Relaxed surfaces of SnSc2S4 (Pnma)

Miller indices refer to the conventional cell with roughly a = 11.6 Å, b = 3.7 Å, c = 13.7 Å. A slab's termination, or an adsorbate's site, needn't be the most stable one. Unless it was free, the lattice is the bulk crystal's, which may come from another functional.

A (001) slab (16 S, 8 Sc and 4 Sn atoms), relaxed in r2SCAN:
28
Lattice="3.7482 0 0 0 11.8383 0 0 0 30.5163" pbc="T T F"
Sn 0.937 8.651 7.836
S 0.937 6.435 8.806
S 2.811 9.518 9.59
Sc 2.811 6.784 10.603
Sc 0.937 11.236 10.569
S 2.811 0.975 10.804
S 2.811 4.483 11.441
S 0.937 7.387 12.237
S 0.937 10.783 12.929
Sc 0.937 4.973 13.034
Sc 2.811 0.716 13.368
S 0.937 2.414 13.997
Sn 2.811 8.992 14.393
S 2.811 5.444 14.839
S 2.811 11.363 15.677
Sn 2.811 3.073 16.123
S 0.937 8.333 16.52
Sc 2.811 6.635 17.148
Sc 0.937 10.893 17.482
S 0.937 4.864 17.588
S 0.937 1.468 18.279
S 2.811 10.402 19.076
S 2.811 6.894 19.712
Sc 2.811 0.865 19.914
Sc 0.937 5.316 19.948
S 2.811 3.599 20.927
S 0.937 0.516 21.711
Sn 0.937 2.732 22.68

A (102) slab (32 S, 16 Sc and 8 Sn atoms), relaxed in r2SCAN:
56
Lattice="3.7482 0 0 0 27.3122 0 0 0 26.0208" pbc="T T F"
S 0.937 5.496 7.396
S 0.937 21.687 7.461
S 0.937 13.965 7.619
Sn 2.811 3.364 7.881
Sn 0.937 16.393 7.964
Sc 2.811 6.523 8.843
S 2.811 10.884 8.842
Sc 2.811 20.999 8.767
S 0.937 25.413 8.815
S 0.937 1.527 9.326
Sc 2.811 13.327 9.291
Sc 2.811 26.95 9.405
S 2.811 16.085 9.925
S 0.937 7.849 9.998
S 0.937 19.46 10.002
S 2.811 4.456 10.219
Sc 0.937 10.528 10.468
S 2.811 22.493 10.894
S 0.937 12.978 11.035
Sc 0.937 24.24 11.053
Sc 0.937 17.385 11.367
Sc 0.937 3.088 11.485
S 2.811 26.004 11.664
Sn 2.811 7.473 12.296
S 2.811 10.049 12.298
Sn 0.937 20.735 12.416
S 2.811 1.943 12.694
S 2.811 18.46 12.763
S 0.937 4.844 13.327
S 0.937 15.639 13.258
Sn 2.811 13.365 13.604
S 0.937 24.05 13.722
Sn 0.937 26.626 13.724
S 0.937 8.095 14.357
Sc 2.811 3.699 14.536
Sc 2.811 16.714 14.654
Sc 2.811 9.86 14.968
S 2.811 21.122 14.986
S 0.937 11.607 15.127
Sc 2.811 23.571 15.553
S 0.937 2.332 15.802
S 2.811 14.64 16.019
S 2.811 26.251 16.023
S 0.937 18.015 16.095
Sc 0.937 7.149 16.616
S 2.811 5.26 16.695
Sc 0.937 20.772 16.73
Sc 0.937 0.264 17.178
S 2.811 8.687 17.206
S 0.937 23.216 17.179
Sc 0.937 13.101 17.254
Sn 0.937 3.423 18.14
Sn 2.811 17.706 18.057
S 2.811 20.135 18.402
S 2.811 1.291 18.624
S 2.811 12.412 18.56

A (101) slab (32 S, 16 Sc and 8 Sn atoms), relaxed in r2SCAN with the first 31 atoms held:
56
Lattice="3.7482 0 0 0 18.0421 0 0 0 33.8575" pbc="T T F"
S 0.937 3.208 12.066
Sc 0.937 0.686 12.639
S 0.937 9.104 12.807
Sn 2.811 14.424 13.727
S 2.811 5.798 13.814
Sc 2.811 10.686 13.766
S 0.937 16.627 14.11
S 2.811 1.416 14.339
S 0.937 12.245 14.635
Sn 0.937 3.618 14.723
Sc 0.937 7.356 14.683
S 2.811 8.938 15.642
Sc 2.811 17.356 15.81
S 2.811 14.834 16.384
S 0.937 6.437 17.102
Sc 0.937 13.194 17.149
S 2.811 3.268 17.326
S 0.937 18.001 17.474
Sn 0.937 9.012 17.876
S 2.811 11.639 17.892
Sc 2.811 5.451 18.62
Sc 0.937 2.316 18.763
S 0.937 14.171 19.491
Sn 2.811 16.798 19.506
S 2.811 7.809 19.909
S 0.937 4.499 20.057
Sc 2.811 12.616 20.234
S 2.811 1.33 20.281
S 0.937 10.976 20.999
Sc 0.937 8.453 21.573
S 0.937 16.872 21.74
S 2.811 7.581 7.952
S 0.937 16.871 8.051
Sc 0.937 5.968 8.426
S 2.811 13.484 8.479
S 2.811 4.198 8.856
Sn 0.937 1.085 9.066
Sc 2.811 15.755 9.447
Sc 0.937 12.831 10.04
Sn 2.811 8.609 10.524
S 0.937 6.493 10.84
S 2.811 0.139 10.901
S 0.937 15.028 11.097
Sc 2.811 4.761 11.28
S 2.811 11.6 11.339
Sn 2.811 4.145 22.379
Sc 2.811 0.44 22.838
S 2.811 13.527 22.818
S 0.937 6.275 23.086
S 2.811 9.284 23.21
S 0.937 2.053 23.42
Sn 0.937 11.408 23.554
Sc 0.937 15.32 23.576
S 2.811 16.594 24.613
Sc 2.811 7.349 24.867
S 0.937 7.832 26.252
